Relaxed structures: Al on CdZnTe2(001)

The contact is strained to fit the semiconductor's face, in one or more orientations, and the learned potential PET-MAD chose the terminations. DFT then relaxed each cell, with the semiconductor's middle held.

A periodic cell with two interfaces (Al29Cd8Te20Zn8), relaxed in r2SCAN:
65
Lattice="4.4678 4.4678 0 -4.4678 4.4678 0 -3.8684 0.2896 42.4763" pbc="T T T"
Cd -2.234 2.234 0.862
Cd -2.234 6.702 0.862
Te 0 2.234 2.586
Te 0 6.702 2.586
Zn -4.468 4.468 4.05
Zn 0 4.468 4.05
Te -2.234 4.468 5.514
Te 2.234 4.468 5.514
Cd -2.239 2.233 7.221
Cd -2.245 6.699 7.235
Te -0.021 2.246 8.948
Te 0 6.731 8.94
Zn -4.588 4.492 10.417
Zn 0.056 4.508 10.384
Te 2.182 4.24 11.899
Te -2.242 4.459 11.87
Al -2.061 2.084 13.067
Al -2.181 5.443 14.504
Al -0.126 2.104 14.709
Te 0.244 6.679 14.686
Al -2.105 1.128 16.382
Al -3.989 4.49 16.352
Al -1.165 3.836 16.494
Al -2.89 7.519 16.45
Al -2.037 5.703 18.393
Al -2.93 2.932 18.466
Al 0.596 4.757 18.456
Al -1.133 8.315 18.509
Al -0.25 2.043 18.582
Al -3.816 4.73 20.537
Al -0.267 6.498 20.548
Al -2.061 1.183 20.569
Al -1.141 3.846 20.56
Al -2.924 7.424 20.555
Al -0.255 2.049 22.543
Al -5.594 3.832 22.633
Al 0.598 4.764 22.646
Al -2.932 2.928 22.652
Al -2.022 5.69 22.66
Al -1.088 3.803 24.664
Al -3.849 4.685 24.654
Al -2.879 7.536 24.683
Al -2.158 1.201 24.762
Te -4.022 2.427 26.456
Al -2.002 5.629 26.484
Al -4.632 6.372 26.617
Al 0.812 4.244 27.286
Te -5.935 4.746 28.778
Te -1.415 4.73 28.972
Cd -1.798 2.395 30.579
Cd -1.624 7.028 30.611
Te -3.927 7.006 32.264
Te -3.909 2.548 32.391
Zn 0.583 4.737 33.777
Zn -3.868 4.82 33.786
Te -6.113 4.76 35.235
Te -1.641 4.762 35.246
Cd -1.634 2.524 36.962
Cd -1.634 6.991 36.962
Te -3.868 2.524 38.685
Te -3.868 6.991 38.685
Zn -3.868 4.757 40.15
Zn 0.599 4.757 40.15
Te -6.102 4.757 41.614
Te -1.634 4.757 41.614
